Relaxed surfaces of TiSi2 (P6222)

Miller indices refer to the conventional cell with roughly a = 4.7 Å, c = 6.6 Å. A slab's termination, or an adsorbate's site, needn't be the most stable one. Unless it was free, the lattice is the bulk crystal's, which may come from another functional.

A (10-11) slab (18 Si and 9 Ti atoms), relaxed in r2SCAN:
27
Lattice="4.7079 0 0 2.354 7.7197 0 0 0 25.0507" pbc="T T F"
Si 6.015 6.634 7.58
Si 2.549 4.592 7.919
Ti 3.693 7.252 8.499
Si 1.328 2.123 8.599
Ti 4.887 4.412 9.02
Ti 3.682 1.373 9.542
Si 6.107 6.569 9.89
Si 2.554 3.629 10.167
Si 1.315 0.673 10.809
Si 3.654 5.852 10.775
Si 4.874 2.859 11.341
Ti 6.047 5.096 11.935
Si 3.739 0.028 11.985
Ti 2.501 2.187 12.525
Si 3.739 4.346 13.066
Ti 3.693 6.998 13.115
Si 4.874 1.515 13.71
Si 1.315 3.702 14.242
Si 6.008 6.242 14.275
Si 2.554 0.745 14.884
Si 3.753 5.525 15.16
Ti 3.682 3.001 15.508
Ti 2.533 7.682 16.03
Si 1.328 2.251 16.452
Ti 6.047 4.842 16.552
Si 4.903 7.502 17.132
Si 3.661 5.46 17.471

A (10-11) slab (18 Si and 9 Ti atoms), relaxed in r2SCAN with the first 11 atoms held:
27
Lattice="4.7079 0 0 2.354 7.7197 0 0 0 24.4915" pbc="T T F"
Si 3.495 2.833 10.217
Si 2.354 5.036 10.812
Si 1.213 2.137 11.336
Ti 3.531 7.273 11.354
Ti 4.708 4.341 11.931
Ti 3.531 1.409 12.508
Si 5.921 6.544 12.525
Si 2.354 3.645 13.049
Si 3.495 5.848 13.644
Si 1.141 0.68 13.679
Si 4.708 2.883 14.274
Si 4.674 7.124 7.545
Ti 3.61 1.702 7.942
Si 3.513 4.245 8.025
Ti 2.346 6.507 8.493
Si 1.227 1.027 8.998
Ti 1.165 3.559 9.04
Si 4.729 5.78 9.578
Si 3.499 0.31 10.177
Si 5.847 7.703 14.722
Ti 5.856 5.136 14.79
Ti 2.286 2.204 15.472
Si 3.617 4.385 15.758
Ti 3.559 6.861 16.007
Si 4.64 1.373 16.412
Si 5.896 6.927 17.049
Si 2.004 4.676 17.308

A (0001) slab (12 Si and 6 Ti atoms), relaxed in r2SCAN:
18
Lattice="4.7079 0 0 -2.354 4.0772 0 0 0 25.6252" pbc="T T F"
Ti 1.177 2.039 7.338
Si 3.51 0.632 7.407
Si -1.156 3.445 7.407
Ti -1.177 2.039 9.539
Si 1.126 0.679 9.552
Si 1.228 3.399 9.552
Ti 2.354 0 11.708
Si 0.001 1.314 11.731
Si 2.353 2.763 11.731
Si 3.569 0.656 13.894
Ti 1.177 2.039 13.917
Si -1.216 3.421 13.894
Si 1.151 0.636 16.073
Ti -1.177 2.039 16.086
Si 1.203 3.441 16.073
Si 0.052 1.353 18.218
Si 2.302 2.724 18.218
Ti 2.354 0 18.287

A (11-21) slab (30 Si and 15 Ti atoms), relaxed in r2SCAN:
45
Lattice="8.0706 0 0 3.9511 7.0373 0 0 0 24.3686" pbc="T T F"
Si 10.393 6.911 7.416
Ti 3.737 4.57 7.456
Si 4.847 2.164 7.554
Si 3.384 0.185 7.785
Ti 8.732 5.046 7.765
Si 1.961 2.838 7.902
Ti 7.554 2.08 8.129
Si 6.237 4.382 8.198
Si 4.766 6.745 8.196
Ti 5.132 0.644 9.648
Si 3.776 2.972 9.627
Si 10.447 5.359 9.643
Ti 1.961 1.153 9.908
Si 7.344 5.813 9.948
Si 8.654 3.546 9.968
Si 6.228 2.887 10.284
Ti 4.857 5.18 10.335
Si 7.596 0.486 10.392
Si 3.714 1.416 11.843
Ti 2.36 3.765 11.831
Si 9.096 6.101 11.796
Si 8.702 1.878 12.184
Ti 7.303 4.268 12.184
Si 5.902 6.66 12.184
Ti 6.21 1.294 12.538
Si 3.476 6.001 12.526
Si 4.827 3.602 12.572
Si 2.386 2.161 13.977
Ti 7.705 6.847 14.033
Si 9.033 4.53 14.085
Si 7.271 2.737 14.401
Si 5.936 4.989 14.421
Ti 0.613 0.364 14.461
Si 4.812 2.061 14.726
Ti 3.455 4.387 14.72
Si 10.16 6.709 14.741
Si 2.434 0.655 16.172
Ti 9.088 2.977 16.24
Si 7.725 5.253 16.171
Si 7.214 1.189 16.467
Ti 5.925 3.403 16.604
Si 4.711 5.686 16.583
Si 10.34 5.38 16.815
Ti 4.834 0.488 16.913
Si 3.486 2.868 16.952

A (10-10) slab (36 Si and 18 Ti atoms), relaxed in r2SCAN:
54
Lattice="4.7079 0 0 0 13.1103 0 0 0 26.9315" pbc="T T F"
Ti 2.354 1.093 7.594
Si 1.139 3.183 8.068
Si 3.569 12.112 8.068
Si 3.316 5.744 8.426
Si 1.392 9.551 8.426
Si 0 7.648 8.691
Si 0 1.093 8.803
Ti 3.485 3.27 9.332
Ti 1.223 12.025 9.332
Ti 1.046 5.406 9.382
Ti 3.662 9.889 9.382
Si 2.354 7.648 10.021
Si 2.354 1.093 10.227
Si 1.169 3.249 10.761
Si 3.44 5.376 10.844
Si 1.268 9.92 10.844
Si 3.539 12.046 10.761
Ti 0 7.648 11.342
Ti 0 1.093 11.511
Si 3.46 3.238 12.094
Si 1.174 5.459 12.061
Si 3.534 9.837 12.061
Si 1.248 12.057 12.094
Si 2.354 7.648 12.681
Si 2.354 1.093 12.839
Ti 3.493 5.455 13.446
Ti 1.215 9.84 13.446
Ti 1.139 3.285 13.485
Ti 3.569 12.01 13.485
Si 0 7.648 14.093
Si 0 1.093 14.251
Si 1.106 5.502 14.838
Si 3.602 9.794 14.838
Si 3.528 3.282 14.87
Si 1.18 12.014 14.87
Ti 2.354 7.648 15.42
Ti 2.354 1.093 15.589
Si 1.086 3.365 16.087
Si 3.622 11.931 16.087
Si 3.523 5.491 16.17
Si 1.185 9.804 16.17
Si 0 7.648 16.704
Si 0 1.093 16.911
Ti 3.4 3.334 17.549
Ti 1.308 11.961 17.549
Ti 1.131 5.47 17.6
Ti 3.577 9.826 17.6
Si 2.354 7.648 18.129
Si 2.354 1.093 18.24
Si 0.962 2.996 18.506
Si 3.745 12.299 18.506
Si 3.493 5.557 18.864
Si 1.215 9.738 18.864
Ti 0 7.648 19.337

A (11-20) slab (60 Si and 30 Ti atoms), relaxed in r2SCAN:
90
Lattice="6.5551 0 0 0 16.3087 0 0 0 26.4698" pbc="T T F"
Ti 3.287 0.007 7.419
Si 2.885 2.411 7.689
Si 3.668 13.905 7.685
Si 1.095 0.666 8.54
Ti 5.346 2.06 8.545
Si 5.353 4.93 8.532
Si 1.194 11.389 8.525
Si 5.478 15.652 8.533
Ti 0.995 6.138 8.581
Ti 5.549 10.18 8.591
Ti 1.217 14.256 8.552
Si 0.906 3.509 8.664
Si 5.378 7.556 8.713
Si 1.163 8.759 8.71
Si 5.652 12.809 8.667
Ti 3.223 4.054 9.64
Ti 3.332 12.258 9.626
Si 3.251 6.739 9.657
Si 3.294 9.566 9.65
Si 3.31 1.268 9.802
Si 3.263 15.056 9.791
Si 5.474 0.663 10.846
Ti 1.072 2.038 10.872
Si 5.418 3.444 10.924
Ti 5.454 6.131 10.917
Si 1.058 7.496 10.877
Si 5.472 8.816 10.89
Ti 1.084 10.179 10.912
Si 1.145 12.865 10.922
Ti 5.499 14.281 10.872
Si 1.107 15.65 10.856
Si 1.07 4.742 10.953
Si 5.48 11.577 10.955
Si 3.251 5.403 12.04
Ti 3.26 8.153 12.01
Si 3.296 10.908 12.016
Si 3.315 13.54 12.049
Ti 3.299 -0.001 12.094
Si 3.251 2.772 12.074
Ti 5.454 2.036 13.22
Si 1.083 3.41 13.195
Si 5.437 4.736 13.189
Ti 1.075 6.116 13.235
Ti 5.454 10.196 13.25
Si 1.104 11.563 13.201
Si 5.489 12.907 13.205
Ti 1.13 14.27 13.235
Si 1.104 0.669 13.269
Si 5.437 7.496 13.28
Si 1.083 8.822 13.275
Si 5.489 15.633 13.265
Si 3.251 6.828 14.43
Si 3.251 9.459 14.395
Ti 3.299 12.233 14.376
Si 3.315 15.001 14.421
Si 3.296 1.324 14.454
Ti 3.26 4.078 14.46
Si 5.48 0.655 15.515
Si 1.07 7.489 15.517
Si 5.418 8.788 15.546
Si 1.145 15.675 15.548
Ti 1.084 2.052 15.558
Si 5.472 3.415 15.58
Si 1.058 4.735 15.593
Ti 5.454 6.101 15.553
Ti 1.072 10.194 15.598
Si 5.474 11.569 15.624
Si 1.107 12.89 15.614
Ti 5.499 14.259 15.598
Si 3.31 10.963 16.668
Si 3.263 13.484 16.679
Si 3.294 2.666 16.819
Si 3.251 5.492 16.813
Ti 3.223 8.178 16.83
Ti 3.332 16.283 16.843
Si 1.163 3.472 17.76
Si 5.378 4.675 17.756
Si 0.906 8.722 17.806
Si 5.652 15.731 17.803
Si 1.194 0.843 17.945
Ti 5.549 2.052 17.879
Ti 0.995 6.094 17.889
Si 5.353 7.302 17.938
Ti 5.346 10.171 17.925
Si 1.095 11.565 17.93
Si 5.478 12.889 17.937
Ti 1.217 14.284 17.918
Si 2.885 9.821 18.781
Si 3.668 14.636 18.785
Ti 3.287 12.224 19.051

A (21-31) slab (42 Si and 21 Ti atoms), relaxed in r2SCAN with the first 24 atoms held:
63
Lattice="8.0706 0 0 1.2048 10.3929 0 0 0 25.0204" pbc="T T F"
Si 5.905 7.683 10.623
Ti 2.092 9.38 10.631
Ti 2.377 4.769 10.881
Ti 7.3 5.356 11.131
Si 3.465 7.104 11.093
Si 3.729 2.496 11.412
Si 0.624 3.028 11.639
Si 4.838 4.779 11.67
Si 5.145 0.167 11.85
Si 1.954 0.807 12.124
Ti 6.212 2.504 12.131
Ti 7.701 8.287 12.381
Si 7.585 0.229 12.593
Ti 4.553 8.873 12.631
Si 0.983 6.014 12.912
Si 5.948 6.546 13.139
Si 2.092 8.297 13.17
Si 2.398 3.684 13.351
Si 7.279 4.325 13.624
Ti 3.465 6.021 13.631
Ti 3.75 1.411 13.881
Ti 0.602 1.997 14.131
Si 4.838 3.746 14.093
Si 6.307 9.531 14.412
Si 6.46 0.012 7.356
Ti 7.494 2.29 7.802
Si 3.114 0.092 7.938
Ti 0.967 8.156 7.941
Si 0.686 0.097 8.199
Ti 5.999 8.657 8.159
Si 2.222 5.881 8.505
Si 7.308 6.49 8.748
Si 3.475 8.094 8.696
Si 3.724 3.595 8.907
Si 0.675 4.052 9.102
Ti 4.825 5.878 9.152
Ti 5.11 1.228 9.321
Ti 1.997 1.804 9.567
Si 6.165 3.555 9.628
Si 7.7 9.38 9.91
Si 7.57 1.254 10.229
Si 4.636 9.87 10.232
Si 1.039 7.044 10.38
Si 6.205 1.399 14.595
Si 7.671 7.184 14.679
Si 3.186 10.061 14.666
Si 4.578 7.869 15.105
Ti 8.783 9.484 15.115
Ti 1.009 4.913 15.355
Si 2.193 7.263 15.584
Ti 5.981 5.521 15.731
Si 2.414 2.616 15.829
Si 7.201 3.21 15.961
Si 3.516 4.918 16.085
Si 3.794 0.282 16.319
Si 0.729 0.848 16.593
Ti 4.833 2.636 16.565
Si 6.353 0.547 16.919
Si 8.196 6.749 16.934
Ti 6.376 8.487 16.859
Ti 3.164 9.071 17.143
Si 4.402 6.898 17.334
Si 8.781 9.004 17.823

A (22-43) slab (60 Si and 30 Ti atoms), relaxed in r2SCAN:
90
Lattice="8.1543 0 0 4.0772 14.8912 0 0 0 24.0899" pbc="T T F"
Si 1.574 2.926 7.362
Ti 4.174 2.916 7.402
Si 3.274 5.274 7.377
Ti 6.14 0.438 7.492
Si 6.808 2.873 7.494
Si 8.789 5.174 7.531
Ti 6.086 5.306 7.466
Si 4.245 14.015 7.539
Si 3.435 0.446 7.614
Si 4.716 7.199 8.441
Ti 2.025 7.284 8.405
Si 7.54 7.259 8.444
Si 5.639 9.594 8.405
Ti 8.227 9.775 8.395
Si 10.787 9.818 8.543
Si 4.612 11.836 8.461
Si 7.652 12.231 8.5
Ti 10.245 12.323 8.467
Ti 8.155 1.733 9.388
Si 2.702 1.787 9.449
Ti 6.131 14.121 9.45
Si 8.832 14.208 9.411
Si 5.398 1.791 9.486
Si 4.723 4.224 9.511
Si 7.507 4.232 9.492
Ti 2.035 4.253 9.539
Si 11.527 14.206 9.699
Si 8.803 6.22 10.419
Ti 4.081 8.67 10.405
Ti 6.128 11.165 10.436
Si 3.425 6.166 10.508
Ti 6.131 6.178 10.451
Si 6.878 8.684 10.465
Si 9.462 8.668 10.468
Si 8.833 11.138 10.513
Si 3.435 11.186 10.499
Si 1.328 0.636 11.535
Ti 4.076 0.631 11.541
Si 3.408 3.138 11.527
Si 4.773 13.084 11.542
Ti 10.192 13.066 11.538
Si 6.84 0.677 11.614
Ti 6.098 3.128 11.563
Si 8.796 3.08 11.556
Si 7.499 13.032 11.586
Ti 2.02 5.065 12.527
Si 4.719 5.113 12.534
Si 2.763 7.516 12.476
Ti 8.154 7.562 12.549
Si 4.773 10.001 12.548
Si 7.499 10.053 12.504
Si 7.485 5.056 12.563
Si 5.406 7.557 12.555
Ti 10.192 10.019 12.552
Ti 2.054 2.015 13.639
Si 7.502 2.027 13.581
Si 3.435 11.899 13.591
Si 8.833 11.946 13.576
Si 6.878 14.401 13.625
Si 9.462 14.417 13.622
Si 4.726 1.973 13.671
Ti 6.128 11.919 13.654
Ti 4.081 14.415 13.684
Si 3.373 8.878 14.39
Ti 6.112 3.941 14.55
Si 3.43 3.962 14.598
Si 8.8 3.969 14.579
Si 6.779 6.406 14.641
Si 9.475 6.403 14.604
Ti 6.131 8.963 14.64
Ti 4.078 6.46 14.702
Si 8.832 8.877 14.679
Si 10.787 13.267 15.547
Si 3.463 0.935 15.646
Si 0.638 0.995 15.649
Ti 10.245 10.762 15.623
Si 7.652 10.854 15.589
Si 4.612 11.248 15.629
Ti 6.102 0.909 15.685
Ti 8.227 13.31 15.695
Si 5.639 13.491 15.684
Si 7.512 7.748 16.476
Ti 2.009 2.887 16.623
Si 4.712 3.02 16.559
Si 2.731 5.321 16.596
Ti 10.217 7.755 16.598
Si 4.245 9.07 16.551
Si 7.351 2.92 16.713
Si 5.651 5.267 16.728
Ti 8.251 5.278 16.688

A (10-11) slab (18 Si and 9 Ti atoms), relaxed in RPBE:
27
Lattice="4.7609 0 0 2.3804 7.8039 0 0 0 25.1685" pbc="T T F"
Si 6.081 6.714 7.574
Si 2.578 4.65 7.928
Ti 3.733 7.326 8.513
Si 1.342 2.14 8.612
Ti 4.941 4.457 9.04
Ti 3.723 1.387 9.567
Si 6.175 6.633 9.913
Si 2.581 3.664 10.202
Si 1.333 0.675 10.845
Si 3.697 5.911 10.813
Si 4.928 2.888 11.385
Si 3.779 0.025 12.035
Ti 6.115 5.148 11.99
Ti 2.528 2.206 12.584
Si 3.779 4.388 13.134
Ti 3.734 7.068 13.179
Si 4.928 1.525 13.783
Si 1.333 3.738 14.323
Si 6.078 6.306 14.355
Si 2.581 0.749 14.967
Si 3.795 5.583 15.255
Ti 3.723 3.026 15.602
Ti 2.56 7.76 16.128
Si 1.342 2.272 16.557
Ti 6.114 4.89 16.655
Si 4.958 7.567 17.24
Si 3.7 5.503 17.594

A (10-11) slab with H added as an adsorbate (1 H, 36 Si and 18 Ti atoms), relaxed in RPBE with the first 38 atoms held:
55
Lattice="2.3804 7.8039 0 -9.5218 0 0 0 0 25.1685" pbc="T T F"
Si -3.441 6.714 6.324
Si 1.32 6.714 6.324
Si -6.944 4.65 6.678
Si -2.183 4.65 6.678
Ti -5.788 7.326 7.263
Ti -1.028 7.326 7.263
Si -8.18 2.14 7.362
Si -3.419 2.14 7.362
Ti -4.581 4.457 7.79
Ti 0.18 4.457 7.79
Ti -5.799 1.387 8.317
Ti -1.038 1.387 8.317
Si -3.347 6.633 8.663
Si 1.414 6.633 8.663
Si -6.941 3.664 8.952
Si -2.18 3.664 8.952
Si -8.189 0.675 9.595
Si -3.428 0.675 9.595
Si -5.825 5.911 9.563
Si -1.064 5.911 9.563
Si -4.594 2.888 10.135
Si 0.167 2.888 10.135
Ti -3.407 5.148 10.74
Ti 1.354 5.148 10.74
Si -5.743 0.025 10.785
Si -0.982 0.025 10.785
Ti -6.994 2.206 11.334
Ti -2.233 2.206 11.334
Si -5.743 4.388 11.884
Si -0.982 4.388 11.884
Ti -5.788 7.068 11.929
Ti -1.027 7.068 11.929
Si -4.594 1.525 12.533
Si 0.167 1.525 12.533
Si -8.189 3.738 13.073
Si -3.428 3.738 13.073
Si -3.444 6.306 13.105
Si 1.317 6.306 13.105
Si -6.939 0.743 13.702
Si -2.176 0.735 13.826
Si -5.734 5.572 14.006
Si -1.019 5.561 13.99
Ti -5.821 3.02 14.333
Ti -1.031 3.025 14.37
Ti -6.945 7.746 14.843
Ti -2.211 7.749 14.868
Si -3.475 2.338 15.245
Si -8.177 2.25 15.297
Ti -3.437 4.906 15.413
Ti 1.364 4.869 15.397
Si 0.228 7.331 16.015
Si -4.57 7.615 15.992
Si -1.086 5.362 16.341
Si -5.841 5.55 16.348
H -2.017 0.347 17.281

A (10-11) slab with H added as an adsorbate (1 H, 36 Si and 18 Ti atoms), relaxed in RPBE with the first 38 atoms held:
55
Lattice="2.3804 7.8039 0 -9.5218 0 0 0 0 25.1685" pbc="T T F"
Si -3.441 6.714 6.324
Si 1.32 6.714 6.324
Si -6.944 4.65 6.678
Si -2.183 4.65 6.678
Ti -5.788 7.326 7.263
Ti -1.028 7.326 7.263
Si -8.18 2.14 7.362
Si -3.419 2.14 7.362
Ti -4.581 4.457 7.79
Ti 0.18 4.457 7.79
Ti -5.799 1.387 8.317
Ti -1.038 1.387 8.317
Si -3.347 6.633 8.663
Si 1.414 6.633 8.663
Si -6.941 3.664 8.952
Si -2.18 3.664 8.952
Si -8.189 0.675 9.595
Si -3.428 0.675 9.595
Si -5.825 5.911 9.563
Si -1.064 5.911 9.563
Si -4.594 2.888 10.135
Si 0.167 2.888 10.135
Ti -3.407 5.148 10.74
Ti 1.354 5.148 10.74
Si -5.743 0.025 10.785
Si -0.982 0.025 10.785
Ti -6.994 2.206 11.334
Ti -2.233 2.206 11.334
Si -5.743 4.388 11.884
Si -0.982 4.388 11.884
Ti -5.788 7.068 11.929
Ti -1.027 7.068 11.929
Si -4.594 1.525 12.533
Si 0.167 1.525 12.533
Si -8.189 3.738 13.073
Si -3.428 3.738 13.073
Si -3.444 6.306 13.105
Si 1.317 6.306 13.105
Si -6.95 0.74 13.728
Si -2.172 0.756 13.721
Si -5.733 5.584 14.01
Si -1.005 5.562 14.014
Ti -5.814 3.024 14.34
Ti -1.04 3.026 14.343
Ti -6.978 7.76 14.911
Ti -2.203 7.763 14.893
Si -8.185 2.273 15.29
Si -3.458 2.308 15.27
Ti -3.414 4.893 15.412
Ti 1.351 4.855 15.386
Si 0.192 7.358 15.869
Si -4.566 7.523 15.997
Si -1.059 5.371 16.38
Si -5.841 5.478 16.35
H -1.077 0.449 16.57

A (10-11) slab with H added as an adsorbate (1 H, 36 Si and 18 Ti atoms), relaxed in RPBE with the first 38 atoms held:
55
Lattice="2.3804 7.8039 0 -9.5218 0 0 0 0 25.1685" pbc="T T F"
Si -3.441 6.714 6.324
Si 1.32 6.714 6.324
Si -6.944 4.65 6.678
Si -2.183 4.65 6.678
Ti -5.788 7.326 7.263
Ti -1.028 7.326 7.263
Si -8.18 2.14 7.362
Si -3.419 2.14 7.362
Ti -4.581 4.457 7.79
Ti 0.18 4.457 7.79
Ti -5.799 1.387 8.317
Ti -1.038 1.387 8.317
Si -3.347 6.633 8.663
Si 1.414 6.633 8.663
Si -6.941 3.664 8.952
Si -2.18 3.664 8.952
Si -8.189 0.675 9.595
Si -3.428 0.675 9.595
Si -5.825 5.911 9.563
Si -1.064 5.911 9.563
Si -4.594 2.888 10.135
Si 0.167 2.888 10.135
Ti -3.407 5.148 10.74
Ti 1.354 5.148 10.74
Si -5.743 0.025 10.785
Si -0.982 0.025 10.785
Ti -6.994 2.206 11.334
Ti -2.233 2.206 11.334
Si -5.743 4.388 11.884
Si -0.982 4.388 11.884
Ti -5.788 7.068 11.929
Ti -1.027 7.068 11.929
Si -4.594 1.525 12.533
Si 0.167 1.525 12.533
Si -8.189 3.738 13.073
Si -3.428 3.738 13.073
Si -3.444 6.306 13.105
Si 1.317 6.306 13.105
Si -6.949 0.746 13.734
Si -2.172 0.74 13.729
Si -5.726 5.593 14.012
Si -0.962 5.574 14.014
Ti -5.826 3.041 14.334
Ti -1.054 3.022 14.334
Ti -2.203 7.727 14.898
Ti -6.965 7.758 14.887
Si -3.539 2.236 15.212
Si -8.2 2.277 15.303
Ti -3.39 4.874 15.407
Ti 1.349 4.883 15.407
H -2.385 3.184 15.977
Si -4.564 7.484 15.981
Si 0.22 7.535 16.002
Si -5.825 5.443 16.354
Si -1.058 5.532 16.369

A (11-21) slab with H added as an adsorbate (1 H, 24 Si and 12 Ti atoms), relaxed in RPBE with the first 18 atoms held:
37
Lattice="8.1588 0 0 3.9917 7.1157 0 0 0 22.2315" pbc="T T F"
Si 10.498 7.011 6.146
Ti 3.782 4.632 6.208
Si 4.894 2.2 6.275
Si 3.445 0.181 6.506
Ti 8.841 5.109 6.515
Si 1.995 2.868 6.636
Ti 7.65 2.112 6.872
Si 4.836 6.843 6.9
Si 6.322 4.429 6.96
Ti 5.18 0.661 8.421
Si 3.822 3.007 8.388
Si 10.564 5.429 8.406
Ti 1.998 1.155 8.665
Si 8.757 3.587 8.75
Si 7.424 5.875 8.73
Si 7.681 0.503 9.13
Si 6.311 2.926 9.064
Ti 4.908 5.253 9.082
Ti 2.38 3.788 10.64
Si 9.175 6.151 10.582
Si 3.745 1.411 10.68
Si 8.799 1.872 10.982
Si 5.947 6.707 10.984
Ti 7.384 4.289 11.095
Si 4.841 3.637 11.193
Si 3.49 6.064 11.278
Ti 6.28 1.281 11.402
Si 2.411 2.181 12.778
Si 9.212 4.625 12.817
Ti 7.821 7.007 12.865
Ti 0.607 0.268 13.204
Si 5.979 5.258 13.213
Si 7.774 2.597 13.271
Si 5.392 2.795 13.383
Ti 3.511 4.505 13.484
Si 10.29 6.784 13.581
H 9 7.07 14.526

A (11-21) slab with H added as an adsorbate (1 H, 24 Si and 12 Ti atoms), relaxed in RPBE with the first 18 atoms held:
37
Lattice="8.1588 0 0 3.9917 7.1157 0 0 0 22.2315" pbc="T T F"
Si 10.498 7.011 6.146
Ti 3.782 4.632 6.208
Si 4.894 2.2 6.275
Si 3.445 0.181 6.506
Ti 8.841 5.109 6.515
Si 1.995 2.868 6.636
Ti 7.65 2.112 6.872
Si 4.836 6.843 6.9
Si 6.322 4.429 6.96
Ti 5.18 0.661 8.421
Si 3.822 3.007 8.388
Si 10.564 5.429 8.406
Ti 1.998 1.155 8.665
Si 8.757 3.587 8.75
Si 7.424 5.875 8.73
Si 7.681 0.503 9.13
Si 6.311 2.926 9.064
Ti 4.908 5.253 9.082
Ti 2.389 3.796 10.617
Si 9.163 6.157 10.609
Si 3.74 1.398 10.668
Si 8.783 1.886 10.996
Si 5.957 6.716 10.982
Ti 7.397 4.297 11.066
Ti 6.267 1.3 11.308
Si 4.87 3.61 11.304
Si 3.478 6.06 11.339
Si 2.432 2.209 12.697
Si 9.206 4.634 12.831
Ti 7.715 6.988 12.914
Si 5.883 5.019 13.067
Si 7.573 2.554 13.231
Ti 0.698 0.245 13.266
Si 5.092 2.299 13.458
Ti 3.488 4.454 13.526
Si 10.285 6.886 13.587
H 2.363 0.121 14.206

A (11-21) slab (24 Si and 12 Ti atoms), relaxed in RPBE with the first 18 atoms held:
36
Lattice="8.1588 0 0 3.9917 7.1157 0 0 0 22.2315" pbc="T T F"
Si 10.498 7.011 6.146
Ti 3.782 4.632 6.208
Si 4.894 2.2 6.275
Si 3.445 0.181 6.506
Ti 8.841 5.109 6.515
Si 1.995 2.868 6.636
Ti 7.65 2.112 6.872
Si 4.836 6.843 6.9
Si 6.322 4.429 6.96
Ti 5.18 0.661 8.421
Si 3.822 3.007 8.388
Si 10.564 5.429 8.406
Ti 1.998 1.155 8.665
Si 8.757 3.587 8.75
Si 7.424 5.875 8.73
Si 7.681 0.503 9.13
Si 6.311 2.926 9.064
Ti 4.908 5.253 9.082
Ti 2.392 3.778 10.647
Si 9.168 6.153 10.601
Si 3.732 1.416 10.667
Si 8.776 1.886 10.998
Si 5.951 6.722 10.98
Ti 7.388 4.313 11.065
Ti 6.262 1.295 11.311
Si 4.881 3.625 11.344
Si 3.461 6.047 11.326
Si 2.414 2.144 12.771
Si 9.199 4.624 12.829
Ti 7.777 6.967 12.858
Si 5.897 5.152 13.095
Ti 0.59 0.279 13.216
Si 7.539 2.578 13.218
Si 5.067 2.297 13.455
Ti 3.485 4.451 13.526
Si 10.27 6.876 13.589
